Relaxed structures from a DFT study of Zr on Ga's site in GaAl7N8 (Cm)

They can include metastable forms and reference structures, such as a clean host or a free molecule. Learned potentials proposed many of the starting structures, and made any amorphous part.

A periodic cell (Al28Ga3N32Zr, net moment 1 μB), relaxed in HSE06:
64
Lattice="-5.0094 -6.2314 -5.3961 5.0094 -6.2314 5.3961 -5.0098 -6.2314 5.3975" pbc="T T T"
Al -5.018 -7.825 -2.679
N -4.375 -9.37 -1.828
Al -2.483 -9.355 -1.801
N -4.419 -6.233 -1.821
Al -2.513 -6.23 -1.812
Al -2.484 -3.103 -1.794
Zr -9.807 -12.379 -0.04
Ga -5.01 -9.359 -0.019
N -6.952 -9.329 -0.013
N -1.91 -9.345 0.001
Al -0.01 -9.299 0.006
Al -5.001 -6.232 -0.015
N -1.966 -6.227 -0.008
Ga -0.015 -6.23 -0.013
Al -0.006 -3.151 0.009
N -1.906 -3.106 0
N -4.426 -10.939 0.927
Al -2.522 -10.902 0.896
Al -7.467 -10.847 0.939
N -4.394 -7.775 0.871
Al -2.505 -7.793 0.89
N 0.619 -7.789 0.91
Al -2.504 -4.659 0.89
N 0.619 -4.672 0.905
N 0.67 -10.707 1.039
N 0.651 -1.729 0.992
Al -5.019 -7.822 2.629
N -6.895 -14.019 2.717
Al -5.001 -14.024 2.71
N -1.908 -14.029 2.703
N -6.891 -10.9 2.724
Al -4.999 -10.909 2.714
N -1.909 -10.894 2.699
N -1.878 -7.808 2.676
Al 0.014 -7.788 2.688
N -1.881 -4.654 2.678
Al 0.013 -4.67 2.682
Al -0.01 -10.864 2.76
N -4.324 -6.26 3.348
Al -2.444 -6.23 3.519
N -4.42 -15.601 3.6
Al -2.514 -15.588 3.588
N -4.38 -12.467 3.558
Al -2.483 -12.463 3.589
N -4.419 -9.339 3.595
Al -2.515 -9.338 3.586
N 0.633 -9.315 3.586
N 0.565 -6.229 3.596
Al 2.48 -6.22 3.593
N -1.894 -12.461 5.385
N -1.946 -9.357 5.382
Ga -0.003 -9.331 5.396
N -2.004 -6.229 5.394
Al -0.021 -6.234 5.4
N 3.001 -6.221 5.388
Al -2.501 -14.003 6.287
Al -2.503 -10.916 6.282
N 0.615 -10.923 6.277
Al -2.487 -7.836 6.33
N 0.595 -7.755 6.327
Al 2.508 -7.778 6.297
Al -0.012 -10.901 8.041
N -1.908 -14.011 8.086
N -1.91 -10.908 8.077

A periodic cell (Al28Ga3N32Zr, charge +1), relaxed in DD-RSH-CAM:
64
Lattice="-5.0094 -6.2314 -5.3961 5.0094 -6.2314 5.3961 -5.0098 -6.2314 5.3975" pbc="T T T"
Al -5.007 -7.822 -2.65
N -4.374 -9.367 -1.826
Al -2.48 -9.353 -1.798
N -4.416 -6.23 -1.819
Al -2.508 -6.23 -1.804
Al -2.48 -3.106 -1.798
N -6.982 -12.461 0.004
Al -5.022 -12.462 0.007
N -1.991 -12.461 -0.001
N -1.898 -9.352 0.005
N -6.958 -9.335 -0.006
Ga -5.01 -9.35 -0.009
Al -4.998 -6.23 -0.01
N -1.955 -6.23 -0.006
N -1.898 -3.108 0.004
Al -7.465 -10.864 0.931
N -4.419 -10.936 0.927
Al -2.536 -10.878 0.921
N -4.389 -7.763 0.892
Al -2.498 -7.789 0.895
N 0.622 -7.798 0.922
Al -2.498 -4.671 0.895
N 0.622 -4.661 0.922
N 0.646 -10.784 0.97
N 0.647 -1.676 0.97
Al -5.007 -7.812 2.646
N -6.899 -14.02 2.716
Al -5.003 -14.013 2.712
N -1.897 -14.025 2.7
N -6.899 -10.902 2.716
Al -5.003 -10.91 2.712
N -1.897 -10.897 2.7
Al 0.002 -10.869 2.747
N -1.889 -7.8 2.688
Al 0.008 -7.789 2.694
N -1.889 -4.659 2.689
Al 0.007 -4.67 2.694
N -4.35 -6.23 3.45
Al -2.44 -6.23 3.546
N -4.417 -15.585 3.597
Al -2.51 -15.581 3.592
N -4.377 -12.461 3.56
Al -2.482 -12.461 3.597
N -4.416 -9.338 3.597
Al -2.51 -9.341 3.592
N 0.636 -9.324 3.57
N 0.571 -6.229 3.6
Al 2.464 -6.23 3.565
Al -5.005 -15.522 5.399
Ga -5.012 -12.461 5.392
N -1.892 -12.461 5.393
Al -5.005 -9.4 5.398
N -1.948 -9.356 5.39
Ga -0.001 -9.341 5.387
Zr -4.94 -6.232 5.39
Al -2.497 -14.007 6.293
Al -2.497 -10.916 6.293
N 0.621 -10.928 6.287
Al -2.455 -7.827 6.327
N 0.591 -7.756 6.324
Al 2.475 -7.812 6.317
Al 0.002 -10.879 8.041
N -1.895 -14.01 8.094
N -1.896 -10.913 8.094

A periodic cell (Al28Ga3N32Zr, charge -1, net moment 2 μB), relaxed in DD-RSH-CAM:
64
Lattice="-5.0094 -6.2314 -5.3961 5.0094 -6.2314 5.3961 -5.0098 -6.2314 5.3975" pbc="T T T"
Al -5.028 -7.839 -2.655
N -4.377 -9.38 -1.806
Al -2.488 -9.353 -1.796
N -4.43 -6.23 -1.819
Al -2.524 -6.23 -1.822
Al -2.488 -3.106 -1.797
Al -5.025 -12.461 0.007
N -1.991 -12.461 0.003
Ga -5.012 -9.37 0
N -6.954 -9.333 -0.008
N -1.915 -9.341 0.002
Al -0.016 -9.297 0.018
Al -5.004 -6.23 -0.01
N -1.978 -6.23 -0.009
Ga -0.022 -6.23 -0.012
Al -0.016 -3.163 0.018
N -1.915 -3.118 0.001
Al -7.515 -10.859 0.94
N -4.404 -10.941 0.937
Al -2.489 -10.918 0.9
N -4.399 -7.777 0.874
Al -2.513 -7.795 0.896
N 0.616 -7.776 0.907
Al -2.513 -4.664 0.896
N 0.617 -4.683 0.907
N 0.653 -10.64 1.057
N 0.653 -1.819 1.057
Al -5.025 -7.796 2.64
N -6.889 -14.02 2.725
Al -4.998 -14.019 2.71
N -1.917 -14.032 2.716
N -6.889 -10.902 2.725
Al -4.998 -10.904 2.71
N -1.916 -10.89 2.717
Al -0.018 -10.852 2.741
N -1.875 -7.806 2.678
Al 0.018 -7.786 2.689
N -1.875 -4.653 2.678
Al 0.018 -4.673 2.689
N -4.325 -6.23 3.283
Al -2.47 -6.23 3.527
N -4.425 -15.592 3.601
Al -2.521 -15.596 3.597
N -4.382 -12.461 3.56
Al -2.486 -12.461 3.594
N -4.425 -9.33 3.601
Al -2.521 -9.326 3.597
N 0.632 -9.311 3.591
N 0.584 -6.23 3.597
Al 2.507 -6.23 3.614
N -1.897 -12.461 5.392
N -1.944 -9.357 5.388
Ga -0.002 -9.321 5.396
Zr -4.653 -6.23 5.388
N -1.962 -6.23 5.39
Al -2.507 -14.009 6.289
Al -2.507 -10.913 6.289
N 0.611 -10.915 6.27
Al -2.506 -7.832 6.337
N 0.606 -7.75 6.333
Al 2.52 -7.772 6.296
Al -0.015 -10.895 8.036
N -1.914 -14.018 8.082
N -1.914 -10.904 8.083

A periodic cell (Al28Ga3N32Zr, charge -2, net moment 3 μB), relaxed in DD-RSH-CAM:
64
Lattice="-5.0094 -6.2314 -5.3961 5.0094 -6.2314 5.3961 -5.0098 -6.2314 5.3975" pbc="T T T"
Al -5.015 -7.734 -2.727
Al -7.515 -9.357 -1.797
N -4.386 -9.346 -1.823
Al -2.501 -9.341 -1.805
Al -2.527 -6.229 -1.832
Al -2.501 -3.117 -1.806
N -4.402 -6.229 -1.701
Ga -4.999 -9.352 -0.013
N -6.933 -9.334 -0.01
N -1.919 -9.335 -0.004
Al -0.015 -9.268 -0.004
Al -4.999 -6.229 0.044
N -1.967 -6.229 -0.006
Ga -0.02 -6.229 -0.021
Al -0.016 -3.191 -0.004
N -1.919 -3.124 -0.005
Zr -9.684 -12.461 0.134
Al -7.506 -10.871 0.949
N -4.398 -10.936 0.924
Al -2.475 -10.927 0.891
N -4.396 -7.78 0.919
Al -2.513 -7.792 0.898
N 0.618 -7.76 0.899
Al -2.513 -4.667 0.898
N 0.618 -4.699 0.899
N 0.703 -10.535 1.033
N 0.703 -1.924 1.033
N -6.864 -14.022 2.73
Al -4.981 -14.019 2.699
N -1.926 -14.036 2.712
Al -0.006 -10.957 2.669
N -6.864 -10.899 2.73
Al -4.981 -10.903 2.699
N -1.926 -10.886 2.713
Al -5.019 -7.792 2.681
N -1.877 -7.804 2.679
Al 0.018 -7.806 2.68
N -1.877 -4.654 2.679
Al 0.018 -4.652 2.68
N -4.336 -6.229 3.368
Al -2.467 -6.229 3.535
N -4.412 -15.58 3.595
N -4.37 -12.461 3.553
Al -2.472 -12.461 3.588
N -4.413 -9.342 3.595
Al -2.506 -9.333 3.599
N 0.623 -9.344 3.574
N 0.579 -6.229 3.572
Al 2.493 -6.229 3.59
N -1.895 -12.461 5.399
N -1.924 -9.356 5.387
Ga 0.01 -9.338 5.384
N -1.935 -6.229 5.368
Al 0.008 -6.229 5.383
N 2.972 -6.229 5.36
Al -2.507 -14.018 6.285
Al -2.507 -10.904 6.285
N 0.613 -10.911 6.316
Al -2.497 -7.818 6.345
N 0.612 -7.754 6.32
Al 2.534 -7.762 6.287
N -1.914 -14.024 8.08
N -1.914 -10.898 8.08
Al -0.01 -10.898 8.078

A periodic cell (Al28Ga3N32Zr, charge -3, net moment 4 μB), relaxed in DD-RSH-CAM:
64
Lattice="-5.0094 -6.2314 -5.3961 5.0094 -6.2314 5.3961 -5.0098 -6.2314 5.3975" pbc="T T T"
Al -4.968 -7.815 -2.678
Al -7.509 -9.363 -1.822
N -4.387 -9.37 -1.804
Al -2.501 -9.354 -1.805
N -4.421 -6.241 -1.755
Al -2.517 -6.241 -1.783
Al -2.501 -3.128 -1.805
N -2.513 -12.472 0.011
Al -0.031 -9.485 -0.026
N -6.954 -9.359 -0.037
Ga -5.023 -9.333 0.018
N -1.966 -9.301 0.004
N -1.978 -6.241 0.016
Ga -0.022 -6.241 -0.011
N -1.966 -3.181 0.004
Al -0.031 -2.997 -0.026
Al -7.443 -10.928 0.916
Al -2.536 -10.871 0.889
N 0.577 -7.853 0.853
N -4.436 -7.762 0.947
Al -2.545 -7.782 0.929
Al -2.545 -4.7 0.93
N 0.577 -4.629 0.854
N -4.442 -10.877 0.968
N 0.757 -10.784 1.054
N 0.757 -1.698 1.054
Al 0.03 -7.823 2.649
Al 0.03 -4.66 2.649
N -6.882 -14.013 2.744
Al -5.002 -14.038 2.724
N -1.873 -14.031 2.689
N -6.882 -10.932 2.744
Al -5.002 -10.907 2.724
N -1.873 -10.914 2.689
Al 0.041 -10.899 2.718
N -1.848 -7.832 2.679
N -1.848 -4.65 2.679
Al -5.04 -7.764 2.801
N -4.161 -6.241 3.364
N -4.372 -12.472 3.549
N 0.566 -6.241 3.487
Al 2.511 -6.241 3.547
N -4.38 -15.565 3.582
Al -2.478 -12.472 3.567
N -4.38 -9.381 3.582
Al -2.5 -9.35 3.574
N 0.622 -9.344 3.592
Al -2.364 -6.241 3.589
Zr 4.769 -6.241 5.291
N -1.932 -12.473 5.377
Al -0.021 -12.473 5.443
N -1.945 -9.354 5.36
Ga -0.014 -9.381 5.415
N -1.792 -6.241 5.403
Al 0.253 -6.241 5.387
Al -2.551 -14.058 6.247
Al -2.552 -10.887 6.247
N 0.573 -10.952 6.343
Al -2.434 -7.786 6.313
Al 2.473 -7.843 6.285
N 0.568 -7.836 6.365
N -1.969 -14.072 8.015
N -1.969 -10.873 8.015
Al -0.031 -10.95 8.197

A periodic cell (Al28Ga3N32Zr, net moment 1 μB), relaxed in DD-RSH-CAM:
64
Lattice="-5.0094 -6.2314 -5.3961 5.0094 -6.2314 5.3961 -5.0098 -6.2314 5.3975" pbc="T T T"
Al -5.01 -7.826 -2.675
Al -7.52 -9.355 -1.806
N -4.372 -9.371 -1.824
Al -2.48 -9.355 -1.798
N -4.417 -6.232 -1.814
Al -2.51 -6.23 -1.807
Al -2.48 -3.103 -1.793
N -7.003 -12.464 0.003
Al -5.02 -12.463 0.007
Zr -9.808 -12.385 -0.038
N -2.014 -12.45 -0.009
Ga -5.007 -9.359 -0.014
N -6.953 -9.331 -0.009
N -1.906 -9.344 0.004
Al -0.004 -9.303 0.016
Al -4.998 -6.234 -0.009
N -1.963 -6.228 -0.004
Ga -0.009 -6.23 -0.009
N -1.902 -3.106 0.004
Al 0.001 -3.148 0.016
Al -7.47 -10.85 0.941
N -4.421 -10.938 0.933
Al -2.519 -10.9 0.899
N -4.39 -7.776 0.878
Al -2.502 -7.792 0.895
N 0.623 -7.792 0.913
Al -2.501 -4.661 0.894
N 0.621 -4.67 0.909
N 0.669 -10.715 1.042
N 0.665 -1.73 1
Al -5.014 -7.819 2.634
N -6.889 -14.019 2.723
Al -4.996 -14.023 2.714
N -1.902 -14.029 2.703
N -6.888 -10.902 2.727
Al -4.996 -10.909 2.716
N -1.905 -10.896 2.703
N -1.876 -7.807 2.682
Al 0.017 -7.791 2.691
N -1.879 -4.654 2.682
Al 0.016 -4.669 2.686
Al -0.005 -10.863 2.761
N -4.325 -6.259 3.356
Al -2.443 -6.229 3.526
N -4.416 -15.6 3.605
N -4.375 -12.467 3.56
Al -2.479 -12.464 3.592
N -4.415 -9.338 3.6
Al -2.51 -9.339 3.59
N 0.637 -9.316 3.588
N 0.568 -6.23 3.595
Al 2.481 -6.22 3.592
N -1.893 -12.461 5.39
N -1.942 -9.358 5.384
Ga 0.003 -9.332 5.399
Al -2.499 -14.005 6.292
Al -2.5 -10.915 6.287
N 0.62 -10.926 6.283
Al -2.48 -7.839 6.336
N 0.598 -7.754 6.332
Al 2.509 -7.776 6.298
Al -0.005 -10.901 8.043
N -1.904 -14.013 8.089
N -1.903 -10.907 8.08

A periodic cell (Al28Ga3N32Zr, charge -3, net moment 2 μB), relaxed in DD-RSH-CAM:
64
Lattice="-5.0094 -6.2314 -5.3961 5.0094 -6.2314 5.3961 -5.0098 -6.2314 5.3975" pbc="T T T"
Al -5.007 -7.808 -2.677
Al -7.52 -9.387 -1.827
N -4.402 -9.335 -1.784
Al -2.527 -9.332 -1.799
N -4.439 -6.241 -1.764
Al -2.538 -6.241 -1.78
Al -2.527 -3.15 -1.799
N -6.826 -12.473 0.048
N -6.975 -9.38 -0.038
Al -0.039 -9.442 -0.041
Ga -5.039 -9.334 0.03
N -1.965 -9.334 0.015
N -2.002 -6.241 0.018
Ga -0.046 -6.241 -0.02
N -1.964 -3.149 0.014
Al -0.038 -3.04 -0.041
N -2.22 -12.473 0.097
N 0.566 -7.841 0.837
N 0.567 -4.641 0.838
Al -7.488 -10.913 0.934
N -4.434 -10.909 0.95
Al -2.548 -10.89 0.924
N 0.684 -10.787 1.031
N -4.447 -7.758 0.958
Al -2.542 -7.789 0.952
Al -2.542 -4.693 0.952
N 0.684 -1.695 1.031
N -6.902 -14.002 2.743
Al -5.014 -14.039 2.716
N -1.901 -14.039 2.711
N -6.902 -10.944 2.742
Al -5.014 -10.906 2.716
N -1.901 -10.905 2.711
Al 0.002 -10.906 2.719
N -1.78 -7.85 2.671
Al 0.102 -7.831 2.663
Al 0.102 -4.652 2.663
N -1.779 -4.632 2.67
Al -5.115 -7.702 2.796
N -3.953 -6.239 3.359
N -4.393 -12.473 3.544
N -4.4 -15.574 3.564
Al -2.498 -12.472 3.575
N -4.4 -9.371 3.565
N 0.606 -9.379 3.612
Al -2.511 -9.327 3.57
Al -2.196 -6.241 3.575
N 0.592 -6.241 3.557
Al 2.701 -6.242 3.57
N -1.941 -12.473 5.379
Al -0.03 -12.473 5.439
Ga -0.03 -9.38 5.425
N -1.966 -9.334 5.359
Al 0.131 -6.241 5.399
Al -2.572 -14.066 6.232
Al -2.572 -10.88 6.233
Al -2.478 -7.8 6.331
N 0.575 -7.805 6.346
Al 2.462 -7.824 6.32
N 0.563 -10.955 6.353
N -2.068 -14.149 7.984
N -2.066 -10.797 7.984
Al -0.104 -11.012 8.191
Zr -0.013 -12.473 10.481

A periodic cell (Al28Ga3N32Zr, charge -2, net moment 1 μB), relaxed in DD-RSH-CAM:
64
Lattice="-5.0094 -6.2314 -5.3961 5.0094 -6.2314 5.3961 -5.0098 -6.2314 5.3975" pbc="T T T"
Al -5.034 -7.842 -2.651
Al -2.57 -6.229 -1.942
Al -7.518 -9.384 -1.779
N -4.379 -9.385 -1.796
Al -2.485 -9.354 -1.801
N -4.478 -6.23 -1.79
Al -2.485 -3.104 -1.802
N -2.003 -6.23 -0.055
N -1.945 -12.461 0.025
N -6.97 -9.377 0.02
Ga -5.031 -9.389 0.014
N -1.925 -9.337 -0.009
Al -0.03 -9.272 0.004
Ga -0.045 -6.23 -0.033
Al -0.031 -3.188 0.004
N -1.927 -3.122 -0.01
Zr -9.573 -12.462 0.062
N -4.369 -10.944 0.938
Al -2.46 -10.912 0.91
N -4.409 -7.78 0.886
Al -2.521 -7.789 0.868
N 0.618 -7.762 0.895
Al -2.522 -4.67 0.867
N 0.618 -4.698 0.894
Al -7.565 -10.994 0.985
N 0.592 -10.586 1.056
N 0.586 -1.876 1.059
N -1.863 -7.811 2.645
N -1.863 -4.646 2.643
N -6.85 -14.053 2.742
Al -4.979 -14.023 2.705
N -1.921 -14.04 2.74
N -6.85 -10.869 2.74
Al -4.979 -10.898 2.705
N -1.92 -10.881 2.739
Al -0.023 -10.849 2.743
Al -5.007 -7.79 2.661
Al 0.031 -7.785 2.677
Al 0.03 -4.674 2.677
N -4.293 -6.229 3.326
Al -2.425 -6.229 3.495
N -4.406 -15.595 3.602
N -4.369 -12.461 3.555
Al -2.478 -12.461 3.61
N -4.407 -9.326 3.602
Al -2.509 -9.305 3.618
N 0.63 -9.306 3.599
N 0.641 -6.23 3.568
Al 2.545 -6.229 3.624
N -1.835 -6.225 5.265
N -1.905 -12.46 5.411
Al -0.007 -12.461 5.404
N -1.961 -9.31 5.417
Ga -0.022 -9.302 5.41
Al 0.038 -6.229 5.372
Al -2.505 -14.03 6.293
Al -2.505 -10.89 6.294
N 0.599 -10.91 6.282
Al 2.549 -7.778 6.306
N 0.64 -7.746 6.333
Al -2.56 -7.695 6.382
N -1.897 -14.014 8.089
N -1.897 -10.907 8.09
Al 0.002 -10.9 8.057
